Relaxed surfaces of CsGe6Nb24Te24 (P4/m)

Miller indices refer to the conventional cell with roughly a = 10.4 Å, c = 14.7 Å. A slab's termination, or an adsorbate's site, needn't be the most stable one. Unless it was free, the lattice is the bulk crystal's, which may come from another functional.

A (110) slab (3 Cs, 18 Ge, 72 Nb and 72 Te atoms), relaxed in r2SCAN+rVV10 with the first 43 atoms held:
165
Lattice="14.6595 0 0 0 14.7788 0 0 0 38.7236" pbc="T T F"
Nb 0 6.655 17.126
Nb 4.89 6.657 17.125
Nb 9.77 6.657 17.125
Nb 2.445 8.466 17.262
Nb 7.33 8.463 17.262
Nb 12.214 8.466 17.262
Te 0 3.848 17.581
Te 4.884 3.855 17.58
Te 9.775 3.855 17.58
Te 2.44 11.172 18.139
Te 7.33 11.164 18.135
Te 12.219 11.172 18.139
Nb 2.445 5.29 18.285
Nb 7.33 5.29 18.288
Nb 12.214 5.29 18.285
Nb 0 9.625 18.627
Nb 4.89 9.626 18.629
Nb 9.77 9.626 18.629
Cs 0 0 19.362
Ge 1.224 7.389 19.362
Ge 3.668 7.389 19.362
Ge 6.11 7.389 19.362
Ge 8.55 7.389 19.362
Ge 10.992 7.389 19.362
Ge 13.435 7.389 19.362
Nb 0 5.153 20.096
Nb 4.89 5.152 20.094
Nb 9.77 5.152 20.094
Nb 2.445 9.489 20.438
Nb 7.33 9.489 20.436
Nb 12.214 9.489 20.438
Te 2.44 3.607 20.585
Te 7.33 3.615 20.589
Te 12.219 3.607 20.585
Te 0 10.931 21.143
Te 4.884 10.924 21.144
Te 9.775 10.924 21.144
Nb 2.445 6.313 21.461
Nb 7.33 6.316 21.461
Nb 12.214 6.313 21.461
Nb 0 8.124 21.598
Nb 4.89 8.122 21.599
Nb 9.77 8.122 21.599
Te 2.44 13.568 8.143
Te 7.33 13.567 8.138
Te 12.22 13.568 8.143
Te 0 1.803 8.388
Te 4.882 1.81 8.385
Te 9.777 1.81 8.385
Nb 0 14.049 9.667
Nb 4.887 14.053 9.663
Nb 9.773 14.053 9.663
Nb 2.442 1.081 9.817
Nb 7.33 1.08 9.813
Nb 12.217 1.081 9.817
Te 0 11.229 10.102
Te 4.886 11.244 10.097
Te 9.774 11.244 10.097
Te 2.438 3.789 10.714
Te 7.33 3.779 10.708
Te 12.221 3.789 10.714
Nb 2.447 12.677 10.837
Nb 7.33 12.678 10.834
Nb 12.213 12.677 10.837
Nb 0 2.235 11.192
Nb 4.89 2.24 11.19
Nb 9.77 2.24 11.19
Ge 1.224 14.773 11.914
Ge 3.667 14.776 11.912
Ge 6.109 14.776 11.909
Ge 8.55 14.776 11.909
Ge 10.992 14.776 11.912
Ge 13.436 14.773 11.914
Cs 0 7.328 12.486
Nb 0 12.526 12.632
Nb 4.891 12.529 12.628
Nb 9.769 12.529 12.628
Nb 2.447 2.095 12.999
Nb 7.33 2.095 12.995
Nb 12.212 2.095 12.999
Te 2.442 10.986 13.132
Te 7.33 10.995 13.13
Te 12.218 10.986 13.132
Te 0 3.519 13.728
Te 4.885 3.52 13.717
Te 9.774 3.52 13.717
Nb 2.446 13.686 14.009
Nb 7.33 13.691 14.005
Nb 12.214 13.686 14.009
Nb 0 0.717 14.155
Nb 4.89 0.717 14.152
Nb 9.77 0.717 14.152
Te 0 12.975 15.443
Te 4.887 12.974 15.433
Te 9.773 12.974 15.433
Te 2.439 6.162 15.58
Te 7.33 6.161 15.589
Te 12.22 6.162 15.58
Te 2.443 1.201 15.7
Te 7.33 1.207 15.69
Te 12.217 1.201 15.7
Te 0 9.188 15.834
Te 4.884 9.172 15.828
Te 9.776 9.172 15.828
Te 0 5.591 22.89
Te 4.884 5.607 22.896
Te 9.776 5.607 22.896
Te 2.443 13.577 23.024
Te 7.33 13.572 23.033
Te 12.217 13.577 23.024
Te 2.439 8.617 23.144
Te 7.33 8.618 23.135
Te 12.22 8.617 23.144
Te 0 1.804 23.28
Te 4.887 1.804 23.29
Te 9.773 1.804 23.29
Nb 0 14.062 24.569
Nb 4.89 14.061 24.572
Nb 9.77 14.061 24.572
Nb 2.446 1.092 24.714
Nb 7.33 1.087 24.718
Nb 12.214 1.092 24.714
Te 0 11.26 24.995
Te 4.885 11.259 25.006
Te 9.774 11.259 25.006
Te 2.442 3.793 25.591
Te 7.33 3.783 25.594
Te 12.218 3.793 25.591
Nb 2.447 12.684 25.724
Nb 7.33 12.684 25.729
Nb 12.212 12.684 25.724
Nb 0 2.253 26.091
Nb 4.891 2.25 26.096
Nb 9.769 2.25 26.096
Cs 0 7.45 26.237
Ge 1.224 0.006 26.81
Ge 3.667 0.003 26.812
Ge 6.109 0.003 26.815
Ge 8.55 0.003 26.815
Ge 10.992 0.003 26.812
Ge 13.436 0.006 26.81
Nb 0 12.544 27.531
Nb 4.89 12.539 27.534
Nb 9.77 12.539 27.534
Nb 2.447 2.101 27.887
Nb 7.33 2.1 27.89
Nb 12.213 2.101 27.887
Te 2.438 10.99 28.01
Te 7.33 11 28.016
Te 12.221 10.99 28.01
Te 0 3.55 28.621
Te 4.886 3.534 28.626
Te 9.774 3.534 28.626
Nb 2.442 13.698 28.907
Nb 7.33 13.699 28.911
Nb 12.217 13.698 28.907
Nb 0 0.73 29.057
Nb 4.887 0.725 29.06
Nb 9.773 0.725 29.06
Te 0 12.976 30.335
Te 4.882 12.969 30.338
Te 9.777 12.969 30.338
Te 2.44 1.211 30.58
Te 7.33 1.212 30.585
Te 12.22 1.211 30.58

A (120) slab (3 Cs, 18 Ge, 72 Nb and 72 Te atoms), relaxed in r2SCAN+rVV10 with the first 98 atoms held:
165
Lattice="14.6595 0 0 0 23.3673 0 0 0 33.5733" pbc="T T F"
Te 0 20.28 12.683
Te 4.884 20.274 12.686
Te 9.775 20.274 12.686
Te 0 2.906 12.863
Te 4.884 2.91 12.87
Te 9.775 2.91 12.87
Nb 0 14.468 13.517
Nb 4.89 14.467 13.515
Nb 9.77 14.467 13.515
Te 2.44 23.348 13.585
Te 7.33 23.346 13.594
Te 12.219 23.348 13.585
Nb 0 17.761 14.002
Nb 4.89 17.759 14.004
Nb 9.77 17.759 14.004
Te 2.44 5.538 14.43
Te 7.33 5.529 14.429
Te 12.219 5.538 14.43
Cs 0 9.347 14.45
Nb 2.445 16 14.445
Nb 7.33 16.002 14.445
Nb 12.214 16 14.445
Nb 2.445 2.694 14.455
Nb 7.33 2.691 14.455
Nb 12.214 2.694 14.455
Te 2.44 13.156 14.47
Te 7.33 13.164 14.471
Te 12.219 13.156 14.47
Nb 0 0.933 14.898
Nb 4.89 0.935 14.896
Nb 9.77 0.935 14.896
Te 2.44 18.714 15.315
Te 7.33 18.715 15.306
Te 12.219 18.714 15.315
Nb 0 4.226 15.383
Nb 4.89 4.227 15.384
Nb 9.77 4.227 15.384
Te 0 15.788 16.036
Te 4.884 15.784 16.03
Te 9.775 15.784 16.03
Te 0 21.781 16.217
Te 4.884 21.787 16.214
Te 9.775 21.787 16.214
Nb 2.445 0.005 16.429
Nb 7.33 0.005 16.432
Nb 12.214 0.005 16.429
Ge 1.224 2.337 16.787
Ge 3.668 2.337 16.787
Ge 6.11 2.337 16.787
Ge 8.55 2.337 16.787
Ge 10.992 2.337 16.787
Ge 13.435 2.337 16.787
Nb 2.445 4.669 17.144
Nb 7.33 4.668 17.141
Nb 12.214 4.669 17.144
Te 0 6.26 17.356
Te 4.884 6.253 17.359
Te 9.775 6.253 17.359
Te 0 12.253 17.537
Te 4.884 12.256 17.544
Te 9.775 12.256 17.544
Nb 0 0.448 18.191
Nb 4.89 0.446 18.189
Nb 9.77 0.446 18.189
Te 2.44 9.327 18.259
Te 7.33 9.326 18.267
Te 12.219 9.327 18.259
Nb 0 3.741 18.675
Nb 4.89 3.739 18.677
Nb 9.77 3.739 18.677
Nb 2.445 1.979 19.119
Nb 7.33 1.982 19.118
Nb 12.214 1.979 19.119
Nb 2.445 12.041 19.128
Nb 7.33 12.038 19.129
Nb 12.214 12.041 19.128
Te 2.44 14.885 19.104
Te 7.33 14.876 19.102
Te 12.219 14.885 19.104
Cs 0 18.694 19.123
Te 2.44 22.503 19.143
Te 7.33 22.511 19.144
Te 12.219 22.503 19.143
Nb 0 10.28 19.571
Nb 4.89 10.281 19.57
Nb 9.77 10.281 19.57
Te 2.44 4.693 19.988
Te 7.33 4.694 19.979
Te 12.219 4.693 19.988
Nb 0 13.572 20.056
Nb 4.89 13.574 20.058
Nb 9.77 13.574 20.058
Te 0 1.767 20.71
Te 4.884 1.764 20.703
Te 9.775 1.764 20.703
Te 0 7.76 20.891
Te 4.884 7.767 20.887
Te 9.775 7.767 20.887
Te 0 16.938 8.188
Te 4.882 16.947 8.186
Te 9.777 16.947 8.186
Te 2.44 14.007 8.924
Te 7.33 14.003 8.924
Te 12.219 14.007 8.924
Nb 2.442 16.715 9.776
Nb 7.33 16.711 9.777
Nb 12.218 16.715 9.776
Te 2.437 19.57 9.756
Te 7.33 19.555 9.758
Te 12.222 19.57 9.756
Nb 0 14.951 10.215
Nb 4.886 14.957 10.213
Nb 9.773 14.957 10.213
Cs 0 23.128 10.437
Nb 0 18.245 10.706
Nb 4.89 18.25 10.707
Nb 9.769 18.25 10.707
Te 0 12.42 11.532
Te 4.886 12.437 11.527
Te 9.773 12.437 11.527
Nb 2.448 14.03 11.762
Nb 7.33 14.029 11.762
Nb 12.211 14.03 11.762
Ge 1.224 16.358 12.111
Ge 3.668 16.361 12.11
Ge 6.11 16.359 12.11
Ge 8.55 16.359 12.11
Ge 10.992 16.361 12.11
Ge 13.436 16.358 12.111
Nb 2.448 18.695 12.467
Nb 7.33 18.693 12.465
Nb 12.211 18.695 12.467
Nb 2.442 9.346 21.104
Nb 7.33 9.348 21.108
Nb 12.217 9.346 21.104
Ge 1.223 11.682 21.465
Ge 3.666 11.68 21.464
Ge 6.109 11.681 21.466
Ge 8.55 11.681 21.466
Ge 10.993 11.68 21.464
Ge 13.437 11.682 21.465
Nb 2.448 14.014 21.81
Nb 7.33 14.015 21.811
Nb 12.211 14.014 21.81
Te 0 15.625 22.035
Te 4.887 15.608 22.041
Te 9.773 15.608 22.041
Nb 0 9.791 22.869
Nb 4.886 9.791 22.871
Nb 9.773 9.791 22.871
Nb 0 13.098 23.358
Nb 4.887 13.091 23.36
Nb 9.773 13.091 23.36
Te 2.442 8.496 23.812
Te 7.33 8.493 23.816
Te 12.218 8.496 23.812
Nb 2.443 11.338 23.797
Nb 7.33 11.336 23.798
Nb 12.216 11.338 23.797
Te 2.441 14.047 24.646
Te 7.33 14.045 24.648
Te 12.219 14.047 24.646
Te 0 11.109 25.382
Te 4.884 11.102 25.387
Te 9.775 11.102 25.387

A (210) slab (3 Cs, 18 Ge, 72 Nb and 72 Te atoms), relaxed in r2SCAN+rVV10 with the first 92 atoms held:
165
Lattice="14.6595 0 0 0 23.3673 0 0 0 33.6771" pbc="T T F"
Te 2.44 11.719 12.863
Te 7.33 11.713 12.87
Te 12.219 11.719 12.863
Nb 2.445 19.346 13.816
Nb 7.33 19.348 13.817
Nb 12.214 19.346 13.816
Nb 7.33 22.683 13.848
Nb 2.445 22.682 13.85
Nb 12.214 22.682 13.85
Te 0 8.887 14.029
Te 4.884 8.894 14.03
Te 9.775 8.894 14.03
Te 0 14.493 14.042
Te 4.884 14.492 14.049
Te 9.775 14.492 14.049
Cs 0 4.673 14.502
Nb 0 11.694 14.485
Nb 4.89 11.696 14.485
Nb 9.77 11.696 14.485
Nb 0 21.021 14.519
Nb 4.89 21.018 14.519
Nb 9.77 21.018 14.519
Te 0 0.46 14.975
Te 4.884 0.453 14.973
Te 9.775 0.453 14.973
Te 0 18.221 14.962
Te 4.884 18.222 14.955
Te 9.775 18.222 14.955
Nb 2.445 10.032 15.153
Nb 7.33 10.031 15.156
Nb 12.214 10.032 15.153
Nb 2.445 13.369 15.187
Nb 7.33 13.366 15.186
Nb 12.214 13.369 15.187
Te 2.44 20.995 16.14
Te 7.33 21.001 16.134
Te 12.219 20.995 16.14
Te 2.44 7.709 16.803
Te 7.33 7.715 16.809
Te 12.219 7.709 16.803
Nb 0 9.33 16.828
Nb 4.89 9.33 16.826
Nb 9.77 9.33 16.826
Ge 1.224 11.684 16.839
Ge 3.668 11.684 16.839
Ge 6.11 11.684 16.839
Ge 8.55 11.684 16.839
Ge 10.992 11.684 16.839
Ge 13.435 11.684 16.839
Nb 0 14.037 16.849
Nb 4.89 14.037 16.851
Nb 9.77 14.037 16.851
Te 2.44 15.659 16.874
Te 7.33 15.652 16.868
Te 12.219 15.659 16.874
Te 2.44 2.372 17.537
Te 7.33 2.366 17.543
Te 12.219 2.372 17.537
Nb 2.445 9.999 18.49
Nb 7.33 10.001 18.491
Nb 12.214 9.999 18.49
Nb 2.445 13.335 18.524
Nb 7.33 13.336 18.521
Nb 12.214 13.335 18.524
Te 0 5.146 18.715
Te 4.884 5.145 18.722
Te 9.775 5.145 18.722
Te 0 22.907 18.703
Te 4.884 22.914 18.704
Te 9.775 22.914 18.704
Nb 0 2.347 19.159
Nb 4.89 2.349 19.158
Nb 9.77 2.349 19.158
Nb 0 11.674 19.192
Nb 4.89 11.671 19.192
Nb 9.77 11.671 19.192
Cs 0 18.694 19.175
Te 0 8.874 19.635
Te 4.884 8.875 19.628
Te 9.775 8.875 19.628
Te 0 14.481 19.648
Te 4.884 14.473 19.647
Te 9.775 14.473 19.647
Nb 2.445 0.686 19.827
Nb 7.33 0.684 19.829
Nb 12.214 0.686 19.827
Nb 2.445 4.022 19.861
Nb 7.33 4.019 19.86
Nb 12.214 4.022 19.861
Te 2.44 11.648 20.814
Te 12.219 11.648 20.814
Te 7.33 11.654 20.807
Te 2.441 21.063 8.204
Te 7.33 21.06 8.2
Te 12.219 21.063 8.204
Te 0 18.238 9.327
Te 4.885 18.244 9.339
Te 9.774 18.244 9.339
Te 0 0.485 9.375
Te 4.883 0.49 9.376
Te 9.776 0.49 9.376
Nb 0 21.048 9.802
Nb 4.887 21.05 9.803
Nb 9.773 21.05 9.803
Cs 0 14.433 10.407
Nb 2.448 19.379 10.488
Nb 7.33 19.378 10.486
Nb 12.211 19.379 10.488
Nb 2.443 22.718 10.509
Nb 7.33 22.714 10.508
Nb 12.217 22.718 10.509
Te 2.442 17.055 12.143
Te 7.33 17.064 12.141
Te 12.217 17.055 12.143
Nb 0 18.68 12.147
Nb 4.893 18.677 12.146
Nb 9.766 18.677 12.146
Nb 0 0.018 12.174
Nb 4.891 0.02 12.176
Nb 9.768 0.02 12.176
Te 2.439 1.643 12.208
Te 7.33 1.632 12.201
Te 12.22 1.643 12.208
Ge 1.224 21.034 12.163
Ge 3.668 21.034 12.164
Ge 6.11 21.034 12.162
Ge 8.55 21.034 12.162
Ge 10.991 21.034 12.164
Ge 13.436 21.034 12.163
Ge 1.223 2.337 21.516
Ge 3.667 2.334 21.516
Ge 6.109 2.336 21.517
Ge 8.551 2.336 21.517
Ge 10.993 2.334 21.516
Ge 13.437 2.337 21.516
Nb 0 4.696 21.529
Nb 4.887 4.694 21.531
Nb 9.773 4.694 21.531
Te 2.442 6.301 21.54
Te 7.33 6.3 21.539
Te 12.218 6.301 21.54
Te 2.44 21.722 21.465
Te 7.33 21.734 21.473
Te 12.22 21.722 21.465
Nb 0 23.348 21.501
Nb 4.891 23.346 21.501
Nb 9.769 23.346 21.501
Nb 2.443 0.643 23.167
Nb 7.33 0.649 23.17
Nb 12.217 0.643 23.167
Nb 2.443 3.987 23.196
Nb 7.33 3.988 23.197
Nb 12.216 3.987 23.196
Nb 0 2.312 23.875
Nb 4.887 2.313 23.876
Nb 9.773 2.313 23.876
Te 0 5.115 24.334
Te 4.885 5.116 24.337
Te 9.775 5.116 24.337
Te 0 22.871 24.298
Te 4.884 22.872 24.298
Te 9.775 22.872 24.298
Te 2.442 2.296 25.474
Te 7.33 2.301 25.478
Te 12.218 2.296 25.474

A (001) slab (1 Cs, 6 Ge, 24 Nb and 24 Te atoms), relaxed in r2SCAN+rVV10 with the first 18 atoms held:
55
Lattice="10.4502 0 0 0 10.4502 0 0 0 29.823" pbc="T T F"
Te 3.986 1.466 13.081
Nb 6.289 3.125 13.076
Te 8.984 3.986 13.081
Nb 3.125 4.161 13.076
Nb 7.325 6.289 13.076
Te 1.466 6.464 13.081
Nb 4.161 7.325 13.076
Te 6.464 8.984 13.081
Ge 5.225 5.225 14.298
Te 7.035 1.686 15.525
Nb 4.502 2.979 15.52
Te 1.686 3.415 15.525
Nb 7.471 4.502 15.52
Nb 2.979 5.948 15.52
Te 8.765 7.035 15.525
Nb 5.948 7.471 15.52
Te 3.415 8.765 15.525
Ge 5.225 5.225 16.741
Te 3.98 1.631 7.919
Te 8.819 3.98 7.919
Te 1.631 6.471 7.919
Te 6.471 8.819 7.919
Nb 6.305 3.006 8.491
Nb 3.006 4.145 8.491
Nb 7.444 6.305 8.491
Nb 4.145 7.444 8.491
Ge 5.225 5.225 8.986
Nb 4.492 3.032 10.629
Nb 7.418 4.492 10.629
Nb 3.032 5.958 10.629
Nb 5.958 7.418 10.629
Te 7.026 1.605 10.738
Te 1.605 3.425 10.738
Te 8.845 7.026 10.738
Te 3.425 8.845 10.738
Ge 5.225 5.225 11.78
Cs 0 0 17.909
Te 4.013 1.463 18.007
Nb 6.298 3.134 17.991
Te 8.987 4.013 18.007
Nb 3.134 4.152 17.991
Nb 7.317 6.298 17.991
Te 1.463 6.437 18.007
Nb 4.152 7.317 17.991
Te 6.437 8.987 18.007
Ge 5.225 5.225 19.162
Nb 4.55 3.034 20.345
Nb 7.416 4.55 20.345
Nb 3.034 5.9 20.345
Nb 5.9 7.416 20.345
Te 7.052 1.749 20.38
Te 1.749 3.398 20.38
Te 8.701 7.052 20.38
Te 3.398 8.701 20.38
Ge 5.225 5.225 21.719

A (102) slab (2 Cs, 12 Ge, 48 Nb and 48 Te atoms), relaxed in r2SCAN+rVV10 with the first 51 atoms held:
110
Lattice="10.4502 0 0 0 25.5289 0 0 0 30.7025" pbc="T T F"
Nb 7.469 24.866 12.767
Nb 3.125 11.827 12.96
Nb 4.161 3.051 13.143
Te 8.989 11.676 13.066
Nb 5.948 15.938 13.063
Ge 5.225 0.632 13.35
Te 8.765 15.578 13.309
Ge 5.225 13.399 13.353
Te 1.689 23.985 13.385
Te 1.466 2.35 13.641
Nb 6.287 10.976 13.557
Nb 4.5 23.623 13.639
Nb 7.325 2.203 13.738
Nb 2.979 14.692 13.938
Te 6.464 18.578 14.191
Te 3.415 5.637 14.322
Te 7.026 22.565 14.382
Te 3.98 9.614 14.512
Nb 7.471 13.508 14.768
Nb 3.125 0.461 14.959
Te 8.984 0.321 15.065
Nb 5.948 4.574 15.06
Nb 4.161 17.222 15.148
Ge 5.225 2.034 15.349
Te 8.765 4.221 15.315
Cs 0 8.418 15.351
Te 1.686 12.615 15.388
Ge 5.225 14.802 15.354
Nb 4.502 12.261 15.642
Te 1.466 16.515 15.638
Nb 6.289 25.142 15.554
Nb 7.325 16.374 15.743
Nb 2.979 3.328 15.934
Te 6.47 7.221 16.19
Te 3.424 19.8 16.321
Te 7.035 11.199 16.381
Te 3.986 23.787 16.512
Nb 7.471 2.144 16.765
Nb 3.125 14.633 16.965
Nb 4.164 5.86 17.145
Te 8.984 14.486 17.061
Nb 5.95 18.742 17.063
Ge 5.225 3.437 17.35
Te 8.762 18.379 17.317
Te 1.686 1.257 17.393
Ge 5.225 16.204 17.353
Nb 4.502 0.897 17.639
Te 1.461 5.16 17.637
Nb 6.289 13.785 17.56
Nb 7.326 5.009 17.742
Nb 2.981 17.498 17.935
Te 3.428 13.979 8.225
Te 6.465 1.591 8.254
Nb 4.216 0.226 9.23
Te 8.611 12.603 9.151
Nb 5.941 13.38 9.255
Ge 5.224 23.29 9.305
Te 1.523 25.09 9.66
Nb 7.268 24.927 9.815
Cs 10.39 16.494 9.92
Nb 2.851 12.088 10.16
Te 6.446 15.92 10.216
Te 3.442 2.786 10.289
Nb 7.497 10.831 10.973
Nb 3.167 23.267 11.008
Nb 5.961 1.746 11.05
Te 1.778 9.728 11.12
Ge 5.184 11.782 11.051
Te 8.918 23.046 11.105
Nb 4.16 14.363 11.172
Te 8.757 1.363 11.294
Ge 5.23 24.768 11.386
Nb 6.236 22.408 11.612
Nb 7.246 13.549 11.721
Te 1.36 13.729 11.771
Nb 2.985 0.515 11.915
Nb 4.443 9.542 11.863
Te 6.932 8.36 12.077
Te 6.461 4.425 12.191
Te 3.395 16.999 12.298
Te 3.962 21.048 12.53
Te 6.48 21.315 18.17
Te 7.035 25.367 18.381
Te 3.99 12.409 18.508
Te 3.521 8.477 18.607
Nb 6.004 7.281 18.847
Nb 7.46 16.323 18.783
Te 9.071 3.043 18.973
Nb 3.19 3.285 18.962
Nb 4.209 19.96 19.1
Ge 5.219 17.601 19.316
Te 1.693 15.472 19.409
Nb 6.28 2.457 19.525
Te 8.676 7.086 19.575
Nb 4.491 15.093 19.647
Te 1.532 19.31 19.594
Ge 5.263 5.039 19.652
Nb 2.958 6.011 19.727
Nb 7.278 19.108 19.698
Te 7.009 14.054 20.413
Te 3.984 0.932 20.466
Nb 7.598 4.729 20.542
Nb 3.185 17.443 20.891
Te 8.922 17.278 21.036
Nb 4.473 3.451 21.444
Ge 5.225 19.081 21.404
Nb 6.232 16.618 21.473
Te 1.855 4.308 21.587
Te 3.987 15.246 22.444
Te 6.955 2.935 22.524
